Relaxed point defects in SrAg2GeS4 (Ama2)

Each is one defect in a periodic cell, named by the atoms that it adds and removes. Nearby atoms may have rearranged, and its site needn't be the most stable one. Unless it was free, the lattice is the bulk crystal's, which may come from another functional.

One S vacancy (Ag12Ge6S23Sr6, charge +2), relaxed in r2SCAN:
47
Lattice="0 10.1218 0 10.2629 0 0 0 5.0609 -10.3791" pbc="T T T"
S 5.819 12.305 -9.235
S 4.356 7.897 -9.144
S 9.406 12.272 -9.149
S 7.72 5.519 -8.485
S 2.469 4.633 -8.412
S 7.933 9.107 -8.354
S 2.537 11.121 -8.205
Ag 6.186 3.967 -7.221
Ag 9.089 3.752 -7.07
Ge 7.785 7.261 -7.117
Sr 5.241 10.21 -7.085
Ag 4.019 6.127 -7.002
Ge 2.557 12.996 -7.011
Ag 1.015 5.959 -6.921
Sr 10.244 10.258 -6.826
S 5.91 7.349 -5.906
S 4.427 2.924 -5.805
S 9.587 7.286 -5.807
S 0.79 2.907 -5.648
S 2.546 9.661 -4.985
S 7.787 10.593 -4.951
S 7.739 4.044 -4.767
S 2.574 6.036 -4.679
Ag 4.172 11.205 -3.885
Ag 6.242 8.947 -3.797
Sr 5.226 5.168 -3.635
Ge 2.586 7.95 -3.567
Ag 1.211 11.391 -3.578
Ge 7.696 2.207 -3.547
Sr 10.194 5.12 -3.454
Ag 9.192 8.983 -3.541
S 5.81 2.148 -2.345
S 4.439 8.004 -2.35
S 9.491 2.18 -2.179
S 0.791 7.905 -2.222
S 7.598 5.513 -1.556
S 2.498 4.693 -1.486
S 7.686 9.08 -1.32
S 2.486 0.998 -1.243
Ge 2.997 2.903 -0.437
Ag 4.086 6.327 -0.372
Ag 5.957 4 -0.328
Ag 8.712 3.355 -0.19
Ge 7.647 7.215 -0.132
Sr 5.161 10.075 -0.086
Ag 1.291 6.695 -0.006
Sr 10.16 9.991 -0.001

One S vacancy (Ag12Ge6S23Sr6, charge -2), relaxed in r2SCAN:
47
Lattice="0 10.1218 0 10.2629 0 0 0 5.0609 -10.3791" pbc="T T T"
Ge 2.246 7.965 -10.288
Ag 10.043 8.389 -9.877
S 9.46 12.327 -9.293
S 5.816 12.39 -9.287
S 4.246 8.019 -9.121
S 7.965 8.964 -8.664
S 7.78 5.448 -8.553
S 2.523 4.508 -8.496
S 2.518 11.053 -8.171
Ag 1.049 5.981 -7.212
Ag 4 6.222 -7.22
Ge 7.821 7.244 -7.231
Sr 5.226 10.12 -7.121
Ag 9.079 3.869 -6.958
Ag 6.206 4.081 -7.03
Ge 2.562 12.932 -7.017
Sr 10.141 10.244 -6.904
S 5.974 7.203 -5.986
S 9.68 7.271 -6.008
S 4.428 12.941 -5.804
S 0.761 2.869 -5.701
S 7.644 10.224 -5.414
S 2.485 9.785 -4.929
S 2.61 6.106 -4.808
S 7.744 4.026 -4.69
Ag 6.151 9.097 -3.766
Ag 9.154 9.161 -3.716
Sr 5.227 5.102 -3.561
Ge 2.537 7.983 -3.628
Ag 4.05 11.31 -3.617
Ge 7.708 2.021 -3.366
Sr 10.231 5.024 -3.39
Ag 1.02 11.366 -3.423
S 0.655 7.936 -2.412
S 4.376 8.019 -2.373
S 5.625 2.446 -2.181
S 9.685 2.461 -1.899
S 7.607 5.626 -1.635
S 2.517 4.639 -1.456
S 7.65 9.207 -1.378
S 2.536 0.998 -1.131
Ag 4.107 6.161 -0.296
Ag 6.174 3.967 -0.183
Ge 7.622 7.297 -0.225
Sr 10.251 10.018 -0.169
Sr 5.168 0.249 -0.114
Ag 1.007 6.09 -0.104

One S vacancy (Ag12Ge6S23Sr6, charge +1, atomic moments summing to 0.7 μB), loosely relaxed in r2SCAN:
47
Lattice="0 10.1218 0 10.2629 0 0 0 5.0609 -10.3791" pbc="T T T"
S 5.799 12.315 -9.252
S 4.346 7.946 -9.183
S 9.443 12.257 -9.206
S 7.774 5.511 -8.481
S 2.531 4.618 -8.42
S 7.919 9.114 -8.331
S 2.536 11.117 -8.185
Ag 6.192 3.975 -7.251
Ag 9.165 3.825 -7.092
Ag 4.081 6.28 -7.125
Ge 7.84 7.253 -7.108
Sr 5.191 10.133 -7.101
Ag 1.097 6.023 -7.009
Ge 2.602 12.987 -7.007
Sr -0.001 10.262 -6.809
S 4.47 2.896 -5.799
S 6.009 7.317 -5.835
S 9.673 7.303 -5.849
S 0.809 2.915 -5.667
S 2.601 9.669 -4.99
S 7.791 10.609 -4.938
S 7.775 4.065 -4.755
S 2.622 6.05 -4.735
Ag 4.146 11.219 -3.767
Ag 6.239 8.935 -3.747
Sr 5.223 5.142 -3.622
Ge 2.585 7.947 -3.583
Ag 9.21 9.061 -3.56
Ag 1.263 11.482 -3.56
Ge 7.71 2.23 -3.538
Sr 0.009 5.109 -3.46
S 5.832 2.203 -2.336
S 0.745 7.909 -2.313
S 4.403 7.975 -2.31
S 9.491 2.198 -2.158
S 7.595 5.542 -1.562
S 2.424 4.616 -1.46
S 2.516 1.012 -1.298
S 7.674 9.128 -1.298
Ag 5.964 4.001 -0.328
Ag 4.004 6.243 -0.348
Ag 8.79 3.478 -0.182
Sr 5.115 0.055 -0.108
Ag 1.012 6.154 -0.11
Ge 7.627 7.245 -0.142
Sr 0.012 9.926 -0.091
Ge 2.424 2.865 -0.033

One Ag vacancy (Ag11Ge6S24Sr6, charge -1), relaxed in r2SCAN:
47
Lattice="0 10.1218 0 10.2629 0 0 0 5.0609 -10.3791" pbc="T T T"
Sr 0.047 5.081 -10.348
S 0.718 7.92 -9.223
S 4.373 7.933 -9.204
S 5.899 12.32 -9.22
S 9.527 12.303 -9.191
S 2.641 4.554 -8.523
S 7.713 5.55 -8.419
S 7.691 9.131 -8.197
S 2.566 11.08 -8.221
Ag 9.071 3.812 -7.08
Ag 6.153 3.99 -7.139
Ag 3.899 6.181 -7.079
Ge 2.583 13.001 -7.093
Ge 7.717 7.273 -6.987
Sr 0.03 10.049 -6.999
Sr 5.126 10.119 -6.989
S 4.392 2.845 -5.767
S 0.767 2.873 -5.797
S 5.828 7.238 -5.788
S 9.547 7.266 -5.752
S 7.642 10.625 -4.993
S 2.583 9.657 -4.947
S 2.569 6.064 -4.762
S 7.687 4.092 -4.741
Ag 9.125 8.839 -3.741
Ag 6.179 9.003 -3.698
Ag 1.044 11.242 -3.711
Ge 7.697 2.213 -3.573
Sr 0.022 5.095 -3.608
Ge 2.59 7.905 -3.556
Ag 4.052 11.308 -3.648
Sr 5.109 5.075 -3.53
S 5.889 2.225 -2.27
S 9.535 2.179 -2.324
S 0.774 7.936 -2.266
S 4.418 7.933 -2.269
S 2.584 4.576 -1.538
S 7.719 5.54 -1.52
S 2.569 0.995 -1.296
S 7.744 9.145 -1.293
Ag 6.22 3.95 -0.165
Ag 9.255 3.98 -0.243
Ag 1.104 6.238 -0.229
Ag 4.059 6.185 -0.182
Ge 2.545 2.863 -0.102
Ge 7.724 7.277 -0.116
Sr 5.131 10.126 -0.037

One Sr vacancy (Ag12Ge6S24Sr5, charge -2), relaxed in r2SCAN:
47
Lattice="0 10.1218 0 10.2629 0 0 0 5.0609 -10.3791" pbc="T T T"
S 4.395 7.93 -9.179
S 0.783 8.152 -9.239
S 9.484 12.073 -9.231
S 5.875 12.284 -9.177
S 2.684 4.603 -8.382
S 7.556 5.502 -8.397
S 7.704 9.09 -8.199
S 2.569 11.133 -8.187
Ag 9.33 3.898 -7.587
Ag 0.919 6.196 -7.593
Ag 6.151 3.917 -7.032
Ag 4.074 6.243 -7.025
Ge 7.702 7.226 -7.009
Sr 0.002 10.11 -6.96
Sr 5.143 10.12 -6.96
Ge 2.57 12.998 -6.993
S 9.607 7.191 -5.864
S 0.669 2.898 -5.842
S 5.924 7.329 -5.653
S 4.36 2.785 -5.649
S 2.541 9.625 -4.981
S 7.728 10.608 -4.975
S 7.656 4.109 -4.811
S 2.615 5.999 -4.802
Sr 0.003 5.062 -3.678
Ge 7.744 2.267 -3.615
Ge 2.525 7.853 -3.613
Sr 5.141 5.075 -3.486
Ag 6.252 9.016 -3.498
Ag 1.107 11.14 -3.525
Ag 4.004 11.275 -3.509
Ag 9.165 9.171 -3.428
S 9.582 2.292 -2.392
S 0.682 7.809 -2.396
S 5.957 2.204 -2.28
S 4.317 7.931 -2.28
S 7.623 5.547 -1.561
S 2.653 4.588 -1.546
S 2.582 0.975 -1.243
S 7.674 9.156 -1.211
Ag 9.193 3.881 -0.338
Ag 1.081 6.238 -0.319
Ag 4.024 6.238 -0.163
Ge 2.581 2.866 -0.121
Ag 6.251 3.906 -0.149
Ge 7.69 7.254 -0.117
Sr 5.121 0.002 0.001

One Ge vacancy (Ag12Ge5S24Sr6, charge -4), relaxed in r2SCAN:
47
Lattice="0 10.1218 0 10.2629 0 0 0 5.0609 -10.3791" pbc="T T T"
S 0.725 7.853 -9.207
S 4.393 7.853 -9.2
S 9.483 12.246 -9.092
S 5.92 12.252 -9.079
S 2.562 4.478 -8.615
S 7.698 5.622 -8.426
S 2.564 11.114 -8.445
S 7.696 9.219 -8.177
Ag 6.171 4.068 -7.176
Ag 9.222 4.063 -7.169
Ge 2.565 12.932 -7.128
Ag 1.136 6.167 -7.036
Ag 3.991 6.21 -7.043
Ge 7.701 7.353 -7.017
Sr 0.173 10.094 -6.921
Sr 4.958 10.09 -6.919
S 0.706 12.962 -5.892
S 4.427 12.964 -5.899
S 5.889 7.343 -5.753
S 9.521 7.343 -5.766
S 2.569 9.823 -5.177
S 2.573 5.853 -4.967
S 7.684 10.601 -4.917
S 7.695 4.136 -4.714
Ge 7.694 2.251 -3.556
Sr 0.169 5.271 -3.6
Sr 4.965 5.268 -3.584
Ag 9.138 8.977 -3.555
Ag 1.058 10.928 -3.567
Ag 4.08 10.952 -3.581
Ag 6.238 8.973 -3.549
S 5.825 2.216 -2.33
S 9.566 2.202 -2.341
S 0.656 7.924 -2.269
S 4.471 7.912 -2.252
S 2.562 4.544 -1.505
S 7.693 5.54 -1.465
S 2.566 0.971 -1.29
S 7.695 9.194 -1.051
Ag 1.062 6.376 -0.354
Ag 4.043 6.39 -0.32
Ag 6.148 3.976 -0.186
Ag 9.264 3.986 -0.218
Ge 2.56 2.833 -0.097
Sr 0.128 9.873 -0.138
Sr 4.998 9.867 -0.139
Ge 7.696 7.252 -0.018

One Ge vacancy (Ag12Ge5S24Sr6, charge -3, atomic moments summing to 0.7 μB), loosely relaxed in r2SCAN:
47
Lattice="0 10.1218 0 10.2629 0 0 0 5.0609 -10.3791" pbc="T T T"
S 0.724 7.869 -9.216
S 4.39 7.886 -9.2
S 9.512 12.235 -9.116
S 5.928 12.264 -9.094
S 2.573 4.554 -8.52
S 7.681 5.603 -8.442
S 2.579 11.17 -8.421
S 7.695 9.208 -8.183
Ag 6.182 4.029 -7.174
Ag 9.21 4.047 -7.191
Ag 1.125 6.199 -7.089
Ag 4 6.206 -7.093
Ge 2.568 12.952 -7.074
Ge 7.691 7.337 -7.033
Sr 0.148 10.109 -6.916
Sr 4.992 10.128 -6.904
S 0.712 2.914 -5.848
S 4.4 2.941 -5.815
S 5.873 7.32 -5.765
S 9.507 7.316 -5.768
S 2.573 9.86 -5.2
S 2.556 6.093 -4.944
S 7.678 10.57 -4.929
S 7.683 4.091 -4.709
Sr 0.112 5.2 -3.609
Ag 6.223 8.962 -3.557
Ag 1.06 10.895 -3.554
Ag 4.075 10.934 -3.562
Ge 7.694 2.207 -3.55
Sr 5.007 5.251 -3.549
Ag 9.119 8.971 -3.527
S 0.686 7.861 -2.362
S 5.831 2.173 -2.316
S 9.57 2.152 -2.335
S 4.48 7.874 -2.253
S 2.554 4.551 -1.508
S 7.69 5.525 -1.477
S 2.578 0.956 -1.273
S 7.737 9.156 -1.097
Ag 1.019 6.356 -0.399
Ag 4 6.41 -0.284
Ag 6.172 3.965 -0.175
Ag 9.244 3.952 -0.241
Sr 5.052 9.898 -0.152
Ge 2.562 2.835 -0.101
Sr 0.142 9.863 -0.147
Ge 7.709 7.229 -0.03

One interstitial S atom (Ag12Ge6S25Sr6, charge -2), loosely relaxed in r2SCAN:
49
Lattice="0 10.1218 0 10.2629 0 0 0 5.0609 -10.3791" pbc="T T T"
Ag 3.98 11.209 -10.347
S 5.916 12.292 -9.319
S 9.501 12.293 -9.333
S 4.414 7.94 -9.2
S 0.721 7.954 -9.199
S 7.69 5.757 -8.639
S 7.689 9.237 -8.271
S 2.573 4.496 -8.164
S 2.561 11.178 -7.946
Ag 6.291 4.16 -7.41
Ag 9.096 4.159 -7.423
Ag 1.039 6.2 -7.191
Ag 4.103 6.21 -7.19
Ge 7.697 7.379 -7.078
Sr 5.148 10.129 -7.002
Sr 10.23 10.149 -7.022
Ge 2.565 13.001 -6.515
S 0.21 12.926 -6.05
S 4.913 12.915 -6.046
S 5.9 7.286 -5.786
S 9.505 7.29 -5.807
S 2.556 6.27 -4.855
S 2.575 9.735 -4.949
S 7.678 10.584 -4.947
S 7.688 4.115 -4.614
S 2.566 3.168 -4.165
Ag 0.941 11.301 -3.791
Ag 4.204 11.298 -3.784
Sr 0.17 4.836 -3.686
Sr 4.95 4.848 -3.684
Ag 9.245 9.043 -3.678
Ag 6.136 9.028 -3.639
Ge 7.69 2.213 -3.545
Ge 2.567 8.02 -3.546
S 0.735 7.909 -2.292
S 4.379 7.873 -2.268
S 5.898 2.118 -2.215
S 9.493 2.105 -2.23
S 7.707 5.527 -1.666
S 2.584 4.639 -1.388
S 7.695 9.146 -1.331
S 2.559 0.928 -1.151
Ag 9.186 3.931 -0.299
Ag 6.192 3.971 -0.292
Ge 7.703 7.217 -0.256
Ge 2.566 2.824 -0.056
Ag 1.074 6.141 -0.123
Sr 0.01 10.073 -0.099
Sr 5.106 10.053 -0.099

One interstitial S atom (Ag12Ge6S25Sr6, charge -1, atomic moments summing to 0.7 μB), loosely relaxed in r2SCAN:
49
Lattice="0 10.1218 0 10.2629 0 0 0 5.0609 -10.3791" pbc="T T T"
Ag 3.992 11.251 -10.363
S 5.927 12.296 -9.314
S 9.508 12.339 -9.261
S 4.436 7.948 -9.221
S 0.73 7.958 -9.197
S 7.697 5.742 -8.622
S 7.707 9.222 -8.256
S 2.595 4.514 -8.211
S 2.564 11.147 -8.006
Ag 9.108 4.14 -7.386
Ag 6.256 4.207 -7.394
Ag 1.027 6.164 -7.196
Ag 4.087 6.241 -7.191
Ge 7.695 7.368 -7.065
Sr 5.157 10.104 -7.012
Sr 10.249 10.12 -6.984
Ge 2.634 12.969 -6.637
S 4.887 12.917 -6.065
S 0.301 12.983 -6.033
S 5.892 7.276 -5.773
S 9.516 7.265 -5.799
S 7.683 10.577 -4.955
S 2.543 6.217 -4.856
S 2.556 9.705 -4.928
S 7.684 4.115 -4.681
S 2.442 3.062 -4.273
Sr 4.934 4.851 -3.685
Ag 6.13 9.007 -3.658
Ag 9.203 8.983 -3.678
Ag 4.16 11.252 -3.709
Ge 7.678 2.223 -3.579
Sr 0.118 4.917 -3.627
Ag 0.92 11.137 -3.641
Ge 2.564 7.968 -3.547
S 9.478 2.147 -2.258
S 5.871 2.168 -2.261
S 0.729 7.884 -2.282
S 4.378 7.865 -2.276
S 7.782 5.539 -1.631
S 2.586 4.666 -1.395
S 7.708 9.156 -1.34
S 2.569 0.958 -1.166
Ag 6.201 4.027 -0.28
Ag 9.224 3.979 -0.252
Ge 7.716 7.252 -0.231
Ge 2.577 2.857 -0.062
Ag 1.066 6.195 -0.124
Sr 0.01 10.119 -0.109
Sr 5.117 10.08 -0.115

One interstitial S atom (Ag12Ge6S25Sr6, charge -3, atomic moments summing to 0.7 μB), loosely relaxed in r2SCAN:
49
Lattice="0 10.1218 0 10.2629 0 0 0 5.0609 -10.3791" pbc="T T T"
Ag 3.947 11.238 -10.255
S 5.911 12.341 -9.298
S 9.511 12.32 -9.32
S 4.417 7.945 -9.228
S 0.718 7.958 -9.237
S 7.695 5.764 -8.646
S 2.587 4.575 -8.408
S 7.691 9.257 -8.277
S 2.562 11.131 -7.993
Ag 6.301 4.176 -7.376
Ag 9.078 4.17 -7.384
Ag 1.05 6.134 -7.203
Ag 4.089 6.154 -7.166
Ge 7.702 7.392 -7.097
Sr 5.141 10.154 -7.013
Sr 10.245 10.168 -7.049
Ge 2.575 13.053 -6.539
S 0.12 12.893 -6.003
S 5 12.889 -5.994
S 5.896 7.3 -5.814
S 9.528 7.298 -5.844
S 2.581 9.689 -4.997
S 2.559 6.214 -4.865
S 7.674 10.583 -4.925
S 7.691 4.164 -4.492
S 2.564 3.09 -4.048
Ag 0.917 11.268 -3.833
Ag 4.221 11.264 -3.808
Sr 0.219 4.755 -3.665
Sr 4.904 4.771 -3.652
Ag 9.242 9.035 -3.687
Ge 2.571 7.993 -3.577
Ag 6.141 9.024 -3.621
Ge 7.691 2.218 -3.515
S 0.74 7.903 -2.317
S 4.374 7.853 -2.285
S 5.901 2.094 -2.192
S 9.491 2.076 -2.205
S 7.687 5.556 -1.633
S 2.592 4.688 -1.381
S 7.702 9.175 -1.299
S 2.56 0.975 -1.232
Ag 6.162 4.01 -0.299
Ag 9.19 3.961 -0.319
Ge 7.7 7.25 -0.228
Ge 2.568 2.843 -0.091
Ag 1.062 6.173 -0.127
Sr 0.08 10.075 -0.071
Sr 5.042 10.061 -0.075

One interstitial Ag atom (Ag13Ge6S24Sr6, charge +1), loosely relaxed in r2SCAN:
49
Lattice="0 10.1218 0 10.2629 0 0 0 5.0609 -10.3791" pbc="T T T"
S 0.747 7.776 -9.247
S 4.306 7.768 -9.214
S 9.499 12.247 -9.235
S 5.851 12.252 -9.219
S 2.529 4.476 -8.413
S 7.641 5.436 -8.449
S 7.647 9.026 -8.293
S 2.522 11.02 -8.201
Ag 2.505 8.436 -7.357
Ag 9.15 3.836 -7.159
Ag 6.185 3.835 -7.063
Ge 7.657 7.176 -7.064
Ag 1.007 5.967 -6.997
Ag 4.034 6.001 -7.015
Sr 5.27 10.196 -6.958
Sr 10.021 10.2 -6.977
Ge 2.518 12.882 -6.988
S 5.838 7.216 -5.779
S 9.484 7.222 -5.793
S 0.682 12.908 -5.731
S 4.341 12.88 -5.701
S 2.517 9.464 -5.038
S 7.648 10.532 -4.945
S 7.663 3.991 -4.759
S 2.538 5.876 -4.693
Ag 6.152 8.912 -3.672
Ag 1.01 11.143 -3.74
Ge 2.54 7.774 -3.559
Ag 9.143 8.904 -3.647
Ag 3.92 11.335 -3.631
Ge 7.673 2.152 -3.535
Sr 5.153 5.02 -3.488
Sr 10.186 5.015 -3.503
S 9.508 2.127 -2.28
S 0.71 7.838 -2.3
S 4.362 7.848 -2.291
S 5.876 2.141 -2.235
S 2.557 4.519 -1.529
S 7.676 5.47 -1.525
S 2.54 0.864 -1.401
S 7.662 9.06 -1.318
Ge 2.541 2.735 -0.217
Ag 6.193 3.797 -0.194
Ag 9.176 3.839 -0.213
Ag 1.051 6.109 -0.219
Ag 4.053 6.094 -0.19
Ge 7.672 7.199 -0.134
Sr 5.103 10.015 -0.076
Sr 10.23 10.017 -0.093

One interstitial Sr atom (Ag12Ge6S24Sr7, charge +2), relaxed in r2SCAN:
49
Lattice="0 10.1218 0 10.2629 0 0 0 5.0609 -10.3791" pbc="T T T"
Ag 3.165 12.733 -10.352
Ag 7.177 7.521 -10.317
S 0.605 7.873 -9.457
S 9.687 12.281 -9.444
S 4.237 7.74 -9.212
S 6.051 12.443 -9.202
S 2.592 4.451 -8.611
S 7.712 5.635 -8.596
S 2.754 11.031 -8.379
S 7.537 9.177 -8.32
Ag 9.314 3.955 -7.527
Ag 1.042 6.143 -7.474
Sr 0.035 10.074 -7.263
Ge 7.714 7.301 -7.109
Ge 2.573 12.899 -7.133
Ag 3.727 6.877 -6.978
Ag 6.632 13.368 -6.997
Sr 5.141 10.108 -6.665
S 9.607 7.258 -5.968
S 0.681 12.909 -5.988
S 5.977 7.266 -5.716
S 4.31 12.902 -5.727
S 2.568 6.018 -4.954
S 2.589 9.584 -5.023
S 7.609 10.585 -4.972
S 7.708 4.036 -4.912
Ag 9.27 8.966 -3.985
Ag 0.987 11.2 -3.969
Sr 5.143 5.042 -3.899
Sr 0.012 5.02 -3.804
Ge 2.539 7.843 -3.661
Ge 7.711 2.214 -3.625
Ag 6.445 8.551 -3.531
Ag 3.759 11.8 -3.54
S 9.604 2.184 -2.477
S 0.669 7.844 -2.48
S 5.995 2.418 -2.166
S 4.29 7.669 -2.231
S 2.599 4.419 -1.689
S 7.672 5.634 -1.672
S 2.619 0.852 -1.442
S 7.69 9.206 -1.395
Ag 9.297 4.065 -0.604
Ag 1.044 6.022 -0.571
Ge 2.481 2.717 -0.252
Sr 0.031 10.083 -0.321
Sr 5.13 5.036 -0.213
Ge 7.813 7.333 -0.237
Sr 5.166 10.123 -0.091

One interstitial Ge atom (Ag12Ge7S24Sr6, charge +2), loosely relaxed in r2SCAN:
49
Lattice="0 10.1218 0 10.2629 0 0 0 5.0609 -10.3791" pbc="T T T"
S 0.739 7.961 -9.249
S 4.395 7.953 -9.248
S 5.876 12.373 -9.182
S 9.517 12.377 -9.172
S 2.56 4.665 -8.489
S 7.69 5.609 -8.526
S 7.691 9.168 -8.269
S 2.558 11.09 -8.257
Ag 6.215 3.938 -7.208
Ag 9.158 3.92 -7.194
Ag 1.027 6.197 -7.186
Ag 4.093 6.199 -7.175
Ge 2.567 13 -7.196
Ge 7.698 7.302 -7.1
Sr 5.151 10.102 -7.016
Sr 10.23 10.107 -7.013
S 0.799 2.91 -5.792
S 4.335 2.906 -5.797
S 5.874 7.276 -5.799
S 9.524 7.277 -5.802
S 2.559 9.489 -4.976
S 7.694 10.565 -5.039
S 7.683 4.045 -4.934
S 2.564 5.864 -4.694
Ge 2.563 3.355 -3.984
Ge 7.694 2.2 -3.687
Ag 6.218 8.955 -3.685
Ag 9.167 8.962 -3.679
Ag 1.055 11.029 -3.575
Ag 4.07 11.029 -3.577
Sr 5.405 5.264 -3.508
Sr 9.976 5.27 -3.535
Ge 2.565 7.814 -3.486
S 5.848 2.268 -2.431
S 9.545 2.274 -2.434
S 0.719 7.892 -2.267
S 4.407 7.896 -2.259
S 2.566 4.62 -1.518
S 7.7 5.566 -1.467
S 2.559 0.957 -1.27
S 7.693 9.144 -1.344
Ag 9.21 3.95 -0.233
Ag 6.196 3.95 -0.22
Ag 1.062 6.233 -0.182
Ag 4.056 6.235 -0.175
Sr 5.186 0.088 -0.09
Sr 10.197 0.09 -0.085
Ge 2.567 2.857 -0.126
Ge 7.699 7.333 -0.076

One interstitial Ge atom (Ag12Ge7S24Sr6, charge +1, atomic moments summing to 0.6 μB), relaxed in r2SCAN:
49
Lattice="0 10.1218 0 10.2629 0 0 0 5.0609 -10.3791" pbc="T T T"
S 0.716 7.942 -9.191
S 4.406 7.936 -9.203
S 5.86 12.374 -9.186
S 9.508 12.382 -9.183
S 2.578 4.635 -8.538
S 7.695 5.614 -8.522
S 2.549 11.053 -8.325
S 7.701 9.169 -8.232
Ge 2.578 12.96 -7.277
Ag 6.215 4.033 -7.152
Ag 9.178 3.993 -7.132
Ag 1.076 6.183 -7.133
Ag 4.019 6.213 -7.096
Ge 7.699 7.298 -7.072
Sr 5.123 10.068 -7.033
Sr 10.259 10.099 -7.012
S 4.374 12.912 -5.911
S 0.837 2.877 -5.838
S 5.879 7.254 -5.774
S 9.52 7.252 -5.784
S 2.546 9.552 -5.119
S 7.687 10.618 -5.05
S 7.693 4.11 -4.849
S 2.558 5.983 -4.721
Ge 2.681 3 -4.121
Ge 7.682 2.234 -3.661
Ag 6.241 8.975 -3.707
Ag 9.168 9.014 -3.715
Ge 2.541 7.902 -3.622
Sr 5.241 5.225 -3.485
Sr 10.138 5.219 -3.498
Ag 4.067 10.92 -3.472
Ag 1.074 10.996 -3.512
S 9.541 2.246 -2.413
S 5.82 2.263 -2.42
S 0.732 7.988 -2.31
S 4.363 8 -2.321
S 2.552 4.655 -1.451
S 7.695 5.553 -1.478
S 7.692 9.131 -1.345
S 2.558 0.966 -1.151
Ag 9.194 3.922 -0.221
Ag 6.185 3.956 -0.203
Ag 1.019 6.275 -0.239
Ag 4.059 6.317 -0.245
Sr 5.188 0.084 -0.062
Sr 10.196 0.084 -0.068
Ge 2.555 2.896 -0.068
Ge 7.682 7.314 -0.083

S in place of one Ag atom (Ag11Ge6S25Sr6, charge +1), loosely relaxed in r2SCAN:
48
Lattice="0 10.1218 0 10.2629 0 0 0 5.0609 -10.3791" pbc="T T T"
S 4.411 7.903 -9.156
S 5.844 12.303 -9.229
S 9.463 12.296 -9.212
S 0.681 7.822 -9.122
S 2.75 4.563 -8.513
S 7.684 5.518 -8.494
S 7.753 9.182 -8.313
S 2.56 11.108 -8.194
S 0.792 6.514 -7.386
Ag 6.206 3.907 -7.184
Ge 7.691 7.287 -7.187
Ag 9.139 3.875 -7.098
Ge 2.639 13.019 -7.058
Sr 5.146 10.151 -7.008
Ag 4.041 6.111 -6.937
Sr 10.239 10.341 -6.922
S 9.707 7.368 -6.021
S 0.816 2.945 -5.759
S 5.986 7.313 -5.777
S 4.446 2.852 -5.744
S 2.584 9.634 -4.954
S 7.793 10.584 -4.944
S 7.76 4.077 -4.764
S 2.593 5.975 -4.686
Ag 4.14 11.203 -3.722
Ag 1.182 11.363 -3.651
Ge 7.729 2.225 -3.556
Sr 5.183 5.083 -3.562
Ge 2.571 7.878 -3.571
Ag 6.259 8.938 -3.603
Sr 0.056 5.004 -3.486
Ag 9.274 9.172 -3.536
S 5.881 2.191 -2.316
S 0.696 7.862 -2.343
S 4.375 7.89 -2.265
S 9.542 2.192 -2.234
S 7.61 5.574 -1.587
S 2.371 4.526 -1.361
S 2.564 0.947 -1.285
S 7.705 9.156 -1.272
Ag 8.955 3.786 -0.28
Ag 6.049 4.011 -0.269
Ag 3.933 6.26 -0.228
Ag 0.908 6.038 -0.095
Ge 7.642 7.262 -0.142
Sr 5.136 10.093 -0.066
Ge 2.623 2.751 -0.045
Sr 0.046 10.004 -0.001

S in place of one Sr atom (Ag12Ge6S25Sr5, charge -2), relaxed in r2SCAN:
48
Lattice="0 10.1218 0 10.2629 0 0 0 5.0609 -10.3791" pbc="T T T"
Sr 5.113 5.034 -10.322
S 9.447 11.998 -9.26
S 4.41 7.946 -9.191
S 0.774 8.49 -9.2
S 5.853 12.248 -9.175
S 7.505 5.523 -8.419
S 2.997 4.712 -8.218
S 7.729 9.103 -8.186
S 2.573 11.19 -8.184
Ag 0.687 6.117 -8.117
Ag 9.332 3.865 -7.739
Ag 6.198 3.864 -7.069
Ge 7.785 7.226 -7.021
Sr 5.168 10.117 -6.994
Ge 2.644 13.046 -6.979
Sr 10.251 10.194 -6.867
Ag 4.311 6.22 -6.821
S 9.761 7.101 -6.045
S 0.692 2.952 -5.907
S 4.398 2.762 -5.609
S 6.066 7.377 -5.563
S 7.695 10.597 -4.981
S 2.514 9.667 -4.887
S 7.577 4.099 -4.805
S 2.647 6.003 -4.794
Sr 10.248 5.011 -3.826
Ag 4.166 11.127 -3.679
Ge 7.654 2.247 -3.634
Ge 2.458 7.824 -3.596
Sr 5.111 5.063 -3.441
Ag 6.249 8.844 -3.398
Ag 9.116 9.266 -3.359
Ag 1.146 11.122 -3.349
S 0.529 7.683 -2.544
S 9.517 2.311 -2.45
S 5.855 2.141 -2.26
S 4.185 7.936 -2.185
S 2.643 4.515 -1.64
S 7.564 5.522 -1.591
S 7.616 9.125 -1.19
S 2.25 0.895 -0.904
Ag 0.998 6.236 -0.465
Ag 9.209 3.869 -0.446
S 0.564 0.073 -0.102
Ag 6.259 3.964 -0.086
Ag 3.847 6.3 -0.11
Ge 7.651 7.203 -0.121
Ge 2.536 3.015 -0.013

S in place of one Sr atom (Ag12Ge6S25Sr5, charge -4), loosely relaxed in r2SCAN:
48
Lattice="0 10.1218 0 10.2629 0 0 0 5.0609 -10.3791" pbc="T T T"
Sr 5.067 5.232 -10.279
Ag 4.17 11.167 -10.34
S 9.565 12.149 -9.275
S 0.793 8.22 -9.145
S 5.91 12.307 -9.059
S 4.313 7.918 -8.969
S 2.634 4.456 -8.455
S 7.5 5.45 -8.415
S 7.666 9.055 -8.37
S 2.566 11.026 -8.088
Ag 0.886 6.08 -7.786
Ag 9.235 3.901 -7.469
Ge 7.661 7.231 -7.101
Ag 3.895 6.175 -7.037
Sr 10.172 10.156 -6.966
Ge 2.54 12.927 -6.98
Sr 5.211 10.11 -6.902
Ag 6.164 4.016 -6.804
S 9.632 7.226 -6.078
S 0.632 2.901 -5.861
S 5.884 7.244 -5.758
S 4.323 2.76 -5.633
S 7.737 10.306 -5.199
S 2.546 9.643 -4.89
S 2.667 5.989 -4.766
S 7.637 4.082 -4.73
Sr 10.129 5.308 -3.927
Ag 6.208 9.045 -3.673
Ge 2.581 7.841 -3.564
Ag 9.337 9.291 -3.583
Ag 4.078 11.194 -3.477
Sr 5.187 4.954 -3.414
Ge 7.982 2.111 -3.33
Ag 1.237 11.188 -3.347
S 10.189 2.935 -2.479
S 0.708 7.782 -2.397
S 4.392 7.934 -2.264
S 5.703 2.276 -2.087
S 7.602 5.594 -1.573
S 2.839 4.622 -1.391
S 7.45 9.1 -1.206
S 8.979 10.449 -1.166
S 2.486 0.922 -1
Ag 9.186 3.743 -0.369
Ag 1.045 6.102 -0.395
Ag 6.311 3.698 -0.133
Ge 2.584 2.873 -0.016
Ge 7.693 7.151 -0.021
